Relaxed surfaces of NbTa3N4 (P-6m2)

Miller indices refer to the conventional cell with roughly a = 5.9 Å, c = 2.9 Å. A slab's termination, or an adsorbate's site, needn't be the most stable one. Unless it was free, the lattice is the bulk crystal's, which may come from another functional.

A (10-10) slab (12 N, 3 Nb and 9 Ta atoms), relaxed in r2SCAN with the first 8 atoms held:
24
Lattice="2.8822 0 0 0 5.8818 0 0 0 28.4834" pbc="T T F"
Ta 0 0 12.549
Nb 0 2.941 12.544
N 1.441 1.45 13.404
N 1.441 4.432 13.404
Ta 0 1.466 15.088
Ta 0 4.416 15.088
N 1.441 0 15.916
N 1.441 2.941 15.94
Nb 0 0 7.418
Ta 0 2.941 7.49
N 1.441 1.49 8.318
N 1.441 4.392 8.318
Ta 0 1.471 9.984
Ta 0 4.41 9.984
N 1.441 0 10.838
N 1.441 2.941 10.817
Nb 0 0 17.647
Ta 0 2.941 17.655
N 1.441 1.492 18.502
N 1.441 4.39 18.502
Ta 0 1.473 20.248
Ta 0 4.408 20.248
N 1.441 0 20.838
N 1.441 2.941 20.854

A (11-20) slab (16 N, 4 Nb and 12 Ta atoms), relaxed in r2SCAN:
32
Lattice="2.8822 0 0 0 10.1876 0 0 0 26.6539" pbc="T T F"
N 1.441 6.087 7.621
Ta 0 7.577 7.632
Ta 0 5.071 8.91
Nb 0 10.097 8.872
N 1.441 8.434 9.013
N 1.441 3.512 9.058
N 1.441 0.865 10.328
Ta 0 2.58 10.319
N 1.441 5.939 10.403
Ta 0 7.621 10.447
Ta 0 0.011 11.82
N 1.441 3.357 11.844
Nb 0 5.079 11.872
N 1.441 8.493 11.893
N 1.441 0.853 13.272
Ta 0 2.531 13.287
N 1.441 5.947 13.382
Ta 0 7.625 13.367
N 1.441 3.4 14.761
Ta 0 5.105 14.834
N 1.441 8.45 14.81
Nb 0 10.173 14.782
Ta 0 2.527 16.207
N 1.441 0.845 16.251
N 1.441 5.959 16.326
Ta 0 7.674 16.334
N 1.441 3.34 17.64
N 1.441 8.606 17.596
Ta 0 10.165 17.744
Nb 0 5.003 17.782
N 1.441 0.993 19.033
Ta 0 2.483 19.022

A (21-30) slab (24 N, 6 Nb and 18 Ta atoms), relaxed in r2SCAN with the first 20 atoms held:
48
Lattice="2.8822 0 0 0 15.5618 0 0 0 27.7077" pbc="T T F"
N 1.441 6.685 11.634
N 1.441 14.45 11.616
Ta 0 3.331 12.254
Nb 0 11.116 12.258
N 1.441 1.675 12.557
N 1.441 9.425 12.583
Ta 0 6.119 13.219
Ta 0 13.893 13.226
N 1.441 4.446 13.541
N 1.441 12.242 13.559
Nb 0 1.112 14.183
Ta 0 8.889 14.179
N 1.441 7.233 14.482
N 1.441 14.983 14.508
Ta 0 11.677 15.145
Ta 0 3.889 15.151
N 1.441 2.238 15.484
N 1.441 10.004 15.467
Nb 0 6.669 16.108
Ta 0 14.447 16.104
Ta 0 12.788 7.623
N 1.441 11.334 7.904
Nb 0 0.056 8.403
N 1.441 13.925 8.781
Ta 0 2.775 9.392
Ta 0 10.552 9.362
N 1.441 1.133 9.73
N 1.441 9.049 9.82
Nb 0 5.46 10.336
Ta 0 13.362 10.353
N 1.441 11.693 10.647
N 1.441 3.849 10.697
Ta 0 8.366 11.242
Ta 0 0.57 11.292
N 1.441 4.966 16.428
N 1.441 12.776 16.462
Ta 0 9.408 17.039
Ta 0 1.643 17.101
N 1.441 0.028 17.177
N 1.441 7.754 17.392
Ta 0 4.376 18.056
Nb 0 12.119 18.092
N 1.441 2.808 18.169
N 1.441 10.466 18.298
Ta 0 7.115 19.004
N 1.441 5.585 19.123
Ta 0 9.838 19.807
N 1.441 8.395 20.085

A (40-41) slab (36 N, 9 Nb and 27 Ta atoms), relaxed in r2SCAN with the first 24 atoms held:
72
Lattice="5.8818 0 0 2.9409 12.6039 0 0 0 24.426" pbc="T T F"
Nb 2.941 0.578 10.947
Ta 4.407 6.881 10.944
Ta 7.357 6.881 10.944
Ta 5.882 0.575 10.952
N 2.941 5.228 11.12
N 5.882 5.218 11.141
N 4.391 11.516 11.152
N 7.373 11.516 11.152
Nb 2.941 3.214 12.112
Ta 5.882 3.212 12.117
Ta 4.407 9.517 12.109
Ta 7.357 9.517 12.109
N 1.45 1.548 12.317
N 4.432 1.548 12.317
N 2.941 7.864 12.284
N 5.882 7.855 12.306
Ta 5.882 5.848 13.282
Nb 2.941 5.85 13.277
Ta 4.407 12.153 13.274
Ta 7.357 12.153 13.274
N 2.941 10.5 13.449
N 1.45 4.184 13.482
N 4.432 4.184 13.482
N 5.882 10.491 13.471
Nb 5.882 5.164 7.517
Ta 2.941 5.065 7.581
Ta 4.408 11.414 7.558
Ta 7.355 11.414 7.558
N 5.882 9.998 7.718
N 1.473 3.636 7.757
N 4.409 3.636 7.757
N 2.941 9.968 7.754
Ta 1.467 1.633 8.572
Ta 4.414 1.633 8.572
Ta 2.941 7.917 8.582
Nb 5.882 7.92 8.556
N 5.882 12.587 8.73
N 1.495 6.253 8.808
N 4.387 6.253 8.808
N 2.941 12.565 8.787
Ta 1.467 4.248 9.804
Ta 4.415 4.248 9.804
Ta 2.941 10.541 9.819
Nb 5.882 10.555 9.81
N 2.941 2.561 9.951
N 5.882 2.553 9.973
N 4.392 8.857 9.975
N 7.371 8.857 9.975
Ta 1.463 2.195 14.413
Ta 4.419 2.195 14.413
Nb 2.941 8.495 14.412
Ta 5.882 8.492 14.413
N 2.941 0.521 14.608
N 5.882 0.531 14.599
N 4.431 6.817 14.624
N 7.332 6.817 14.624
Ta 1.466 4.8 15.667
Ta 4.416 4.8 15.667
Nb 2.941 11.094 15.685
Ta 5.882 11.091 15.678
N 2.941 3.104 15.768
N 5.882 3.12 15.753
N 4.437 9.397 15.777
N 7.327 9.397 15.777
Ta 2.941 1.146 16.669
Nb 5.882 1.148 16.686
N 2.941 5.908 16.735
N 5.882 5.899 16.747
Ta 4.415 7.458 16.672
Ta 7.348 7.458 16.672
N 4.436 12.207 16.744
N 7.328 12.207 16.744
